Relaxed surfaces of CdCuAlTe3 (Cc)

Miller indices refer to the conventional cell with roughly a = 7.6 Å, b = 13.2 Å, c = 7.6 Å, beta = 109.3°. A slab's termination, or an adsorbate's site, needn't be the most stable one. Unless it was free, the lattice is the bulk crystal's, which may come from another functional.

A (010) slab (4 Al, 4 Cd, 4 Cu and 12 Te atoms), relaxed in r2SCAN:
24
Lattice="7.5956 0 0 -2.5593 7.1789 0 0 0 25.4723" pbc="T T F"
Te 6.296 0.74 7.131
Te 1.413 4.578 7.19
Cd -0.965 3.372 7.868
Cu 1.539 6.981 7.932
Te 2.389 1.005 9.337
Al 7.442 0.095 9.357
Al 2.364 3.723 9.439
Te 4.906 4.608 9.686
Te 6.332 1.076 11.522
Cd 1.191 7.136 11.643
Cu -1.292 3.655 11.679
Te 1.18 4.351 11.682
Cu 2.506 3.655 13.793
Te 4.977 4.351 13.79
Cd 4.989 7.136 13.829
Te 2.534 1.076 13.951
Te 1.108 4.608 15.786
Al 6.162 3.723 16.033
Al 3.644 0.095 16.115
Te 6.187 1.005 16.135
Cu -2.259 6.981 17.541
Cd 2.832 3.372 17.604
Te 2.498 0.74 18.341
Te 5.211 4.578 18.282

A (101) slab (10 Al, 10 Cd, 10 Cu and 30 Te atoms), relaxed in r2SCAN with the first 12 atoms held:
60
Lattice="12.4362 0 0 0 13.1224 0 0 0 23.46" pbc="T T F"
Te 7.834 7.576 11.575
Te 1.616 12.107 11.575
Cd 9.37 1.096 11.674
Te 1.469 3.135 11.743
Te 7.688 3.426 11.743
Cd 3.152 5.465 11.674
Al 9.225 9.77 11.731
Al 3.007 9.914 11.731
Cu 3.094 1.097 11.776
Cu 9.312 5.464 11.776
Te 1.509 7.777 11.885
Te 7.727 11.907 11.885
Te 1.614 7.622 7.08
Te 7.576 7.831 7.079
Te 1.358 11.852 7.079
Te 7.832 12.062 7.08
Te 7.53 3.061 7.318
Te 1.312 3.501 7.318
Cd 2.541 1.104 7.897
Cd 8.759 5.457 7.897
Cu 8.912 1.055 8.011
Cu 2.694 5.506 8.011
Al 2.582 9.808 7.957
Al 8.8 9.875 7.957
Te 11.014 0.979 9.389
Te 4.796 5.583 9.389
Cd 0.079 7.594 9.423
Cu 6.416 7.648 9.403
Cu 0.198 12.036 9.403
Cd 6.297 12.089 9.423
Al 12.379 3.215 9.505
Al 6.161 3.346 9.505
Te 4.616 9.704 9.599
Te 10.834 9.979 9.599
Te 4.633 1.207 9.708
Te 10.851 5.354 9.708
Te 4.813 0.956 13.748
Te 11.031 5.605 13.748
Cd 6.223 7.618 13.905
Te 10.785 9.689 13.894
Te 4.567 9.995 13.894
Cd 0.005 12.066 13.905
Al 6.155 3.201 13.967
Al 12.373 3.36 13.967
Te 10.812 1.228 14.087
Te 4.594 5.334 14.087
Cu 0.197 7.671 14.127
Cu 6.416 12.013 14.127
Cd 2.7 1.094 15.49
Cu 8.739 1.102 15.523
Cu 2.521 5.46 15.523
Cd 8.918 5.467 15.49
Al 2.49 9.669 15.477
Al 8.708 10.015 15.477
Te 7.505 3.199 16.185
Te 1.287 3.362 16.185
Te 1.441 7.57 16.364
Te 7.651 7.844 16.367
Te 1.433 11.839 16.367
Te 7.659 12.114 16.364

A (13-3) slab (10 Al, 10 Cd, 10 Cu and 30 Te atoms), relaxed in r2SCAN with the first 12 atoms held:
60
Lattice="13.1575 0 0 4.445 12.4091 0 0 0 23.3789" pbc="T T F"
Al 10.477 3.838 11.592
Te 3.963 8.43 11.573
Te 11.074 10.409 11.625
Te 0.712 0.179 11.704
Cd 3.041 1.709 11.7
Te 8.174 2.432 11.719
Cu 4.618 5.912 11.713
Te 9.898 6.385 11.684
Cu 11.941 7.975 11.71
Al 6.049 10.144 11.664
Cd 13.321 12.053 11.702
Te 2.457 4.49 11.806
Te 2.393 4.366 7.021
Te 0.828 0.512 7.102
Te 9.834 6.442 7.069
Te 10.915 10.519 7.104
Te 8.081 2.542 7.231
Te 3.63 8.398 7.155
Al 2.763 1.993 7.852
Cu 4.09 6.006 7.885
Al 11.48 8.184 7.937
Cd 5.557 10.277 7.856
Cd 12.917 12.271 7.86
Cu 9.984 4.077 7.959
Cu 12.773 0.707 9.405
Te 4.705 1.163 9.4
Al 6.773 2.949 9.42
Cd 14.077 4.761 9.418
Cd 8.258 6.815 9.398
Al 15.639 9.023 9.38
Cu 9.834 10.98 9.427
Te 11.787 3.14 9.458
Te 5.864 5.377 9.54
Te 15.074 11.59 9.479
Te 13.389 7.575 9.6
Te 7.607 9.625 9.605
Te 11.971 3.205 13.757
Al 13.996 4.971 13.825
Te 6.089 5.214 13.777
Te 13.239 7.459 13.846
Al 9.697 11.055 13.772
Te 4.778 1.227 13.851
Te 7.431 9.632 13.886
Cu 6.912 2.714 14.02
Cd 15.589 8.983 14.029
Te 14.956 11.776 14.012
Cu 12.853 0.681 14.067
Cd 8.39 6.899 14.104
Al 4.237 6.078 15.292
Al 12.845 12.334 15.366
Cd 2.562 1.672 15.494
Cu 11.432 8.064 15.484
Cu 5.583 10.29 15.512
Cd 10.052 4.065 15.653
Te 2.254 4.511 16.025
Te 11.044 10.559 15.985
Te 8.02 2.254 16.312
Te 4.033 8.415 16.278
Te 0.561 0.139 16.401
Te 9.694 6.622 16.548

A (22-1) slab (8 Al, 8 Cd, 8 Cu and 24 Te atoms), relaxed in r2SCAN with the first 18 atoms held:
48
Lattice="7.5876 0 0 -1.2657 14.4741 0 0 0 27.1582" pbc="T T F"
Al 4.786 12.381 11.516
Te -0.378 13.329 11.57
Te 4.845 9.717 11.969
Cd 2.118 8.824 12.159
Te 2.317 6.035 12.479
Cd -0.418 5.288 12.7
Te 7.162 2.481 12.901
Al 4.654 1.763 13.073
Te 3.319 13.562 13.453
Cu 0.899 12.628 13.705
Cu 5.949 9.091 14.245
Te 0.737 10.112 14.206
Al 3.505 5.64 14.774
Te 5.928 6.588 14.827
Te 3.564 2.976 15.226
Cd 0.837 2.083 15.417
Te -0.23 13.768 15.736
Cd 4.623 13.021 15.957
Te 4.874 8.688 7.403
Te 2.376 5.359 7.984
Cu 4.471 10.904 8.229
Cu 2.695 7.807 8.323
Te 0.052 2.036 8.422
Al 0.211 4.557 8.95
Te 3.598 12.945 9.204
Cd 5.276 1.364 9.501
Te 0.916 9.109 9.56
Al 5.918 8.502 9.756
Cd 1.121 11.813 9.902
Te 5.851 5.803 10.214
Cu 3.288 4.886 10.354
Cu 0.754 1.371 10.858
Te 3.224 2.352 10.965
Te 4.584 10.218 16.081
Al 2.097 9.478 16.37
Te 1.981 6.783 16.678
Cu 7.04 5.965 17.159
Te 7.017 3.361 17.477
Cu 4.577 2.281 17.647
Al 1.014 13.353 18.033
Cd 6.239 9.347 18.135
Te 3.433 14.234 18.109
Te 1.115 10.663 18.505
Cd 3.824 5.9 18.643
Al 1.24 2.247 18.978
Te 6.22 6.961 19.393
Te 3.397 3.393 19.693
Te -0.419 14.398 19.926
